Relaxed point defects in Ac3AlO6 (Cmc21)

Each is one defect in a periodic cell, named by the atoms that it adds and removes. Nearby atoms may have rearranged, and its site needn't be the most stable one. Unless it was free, the lattice is the bulk crystal's, which may come from another functional.

One O vacancy (Ac18Al6O35, charge +2), loosely relaxed in r2SCAN:
59
Lattice="-4.8417 6.0892 -5.8015 -4.8417 -6.0892 -5.8015 -9.6834 0 5.8015" pbc="T T T"
O -9.441 0.661 -9.544
Ac -7.929 -1.387 -8.622
O -6.345 -0.046 -7.414
O -12.958 -0.141 -7.177
O -9.683 2.568 -7.18
O -8.338 -3.133 -6.9
O -16.052 -0.133 -6.88
O -6.218 2.989 -6.859
O -9.657 -0.71 -6.672
Al -9.728 -2.376 -6.02
Ac -7.82 1.329 -5.859
Ac -6.773 -4.765 -5.79
Ac -11.559 1.332 -5.785
Ac -14.34 -1.46 -5.697
Ac -4.825 -1.28 -5.64
O -9.671 -2.622 -4.262
O -13.099 0.115 -4.277
O -6.399 0.074 -4.347
O -4.846 3.511 -4.252
O -13.086 -2.987 -3.957
O -6.187 -3.02 -3.993
O -3.415 -2.941 -4.004
O -8.317 3.07 -3.996
O -11.115 3.094 -3.906
O -9.748 0.622 -3.761
Al -14.52 -3.678 -3.142
Al -4.781 -3.743 -3.142
Al -9.698 2.297 -3.143
Ac -7.797 -1.375 -2.918
Ac -11.525 -1.303 -2.885
Ac -6.755 4.702 -2.917
Ac -12.626 4.769 -2.815
Ac -9.686 -4.786 -2.658
Ac -4.891 1.262 -2.717
Ac -14.371 1.427 -2.619
O -14.499 -3.503 -1.368
O -6.39 -0.156 -1.365
O -12.941 -0.058 -1.361
O -3.341 -0.112 -1.36
O -9.641 2.552 -1.379
O -8.318 -3.139 -1.059
O -11.096 -3.105 -1.031
O -13.146 2.964 -1.036
O -6.293 2.961 -1.035
O -9.687 -0.657 -0.821
O -14.505 5.453 -0.815
Al -9.684 -2.336 -0.206
Al -14.534 3.769 -0.207
Ac -12.789 -4.679 -0.061
Ac -7.82 1.233 0.034
Ac -11.524 1.319 0.069
Ac -4.848 -1.327 0.211
O -13.017 0.126 1.53
O -3.309 0.11 1.549
O -9.645 -2.557 1.566
O -6.373 0.087 1.624
O -11.017 3.299 1.838
O -9.772 0.731 2.065
Ac -11.552 -1.293 2.915

One O vacancy (Ac18Al6O35, charge +1, atomic moments summing to 0.3 μB), loosely relaxed in r2SCAN:
59
Lattice="-4.8417 6.0892 -5.8015 -4.8417 -6.0892 -5.8015 -9.6834 0 5.8015" pbc="T T T"
O -9.611 0.66 -9.551
Ac -7.882 -1.353 -8.649
O -6.36 -0.081 -7.287
O -12.98 -0.134 -7.164
O -9.686 2.574 -7.174
O -16.058 -0.112 -7.05
O -8.298 -3.114 -6.882
O -6.224 2.977 -6.851
O -9.661 -0.679 -6.658
Al -9.694 -2.355 -6.029
Ac -6.73 -4.766 -5.784
Ac -11.556 1.336 -5.785
Ac -7.825 1.326 -5.822
Ac -14.448 -1.369 -5.642
Ac -4.843 -1.302 -5.624
O -9.679 -2.594 -4.269
O -13.036 0.111 -4.266
O -6.388 0.101 -4.301
O -4.835 3.516 -4.257
O -13.118 -2.969 -3.962
O -6.222 -2.982 -3.972
O -3.445 -2.966 -3.983
O -8.302 3.103 -3.972
O -11.093 3.115 -3.937
O -9.715 0.653 -3.744
Al -14.52 -3.714 -3.127
Al -4.828 -3.747 -3.137
Al -9.692 2.333 -3.132
Ac -11.529 -1.312 -2.883
Ac -7.819 -1.345 -2.898
Ac -6.721 4.745 -2.898
Ac -12.655 4.777 -2.863
Ac -9.685 -4.775 -2.68
Ac -4.859 1.295 -2.707
Ac -14.44 1.377 -2.655
O -14.502 -3.517 -1.356
O -12.968 -0.086 -1.364
O -6.381 -0.127 -1.368
O -3.319 -0.114 -1.36
O -9.665 2.587 -1.366
O -8.309 -3.13 -1.058
O -13.141 2.96 -1.054
O -11.092 -3.113 -1.034
O -6.249 2.965 -1.049
O -9.691 -0.661 -0.825
O -14.503 5.439 -0.824
Al -9.686 -2.342 -0.212
Al -14.523 3.756 -0.217
Ac -12.712 -4.732 -0.025
Ac -11.523 1.315 0.042
Ac -7.823 1.287 0.022
Ac -4.852 -1.317 0.207
O -13.004 0.112 1.533
O -3.31 0.113 1.544
O -9.663 -2.567 1.555
O -6.375 0.111 1.572
O -11.052 3.204 1.858
O -9.725 0.697 2.064
Ac -11.545 -1.321 2.915
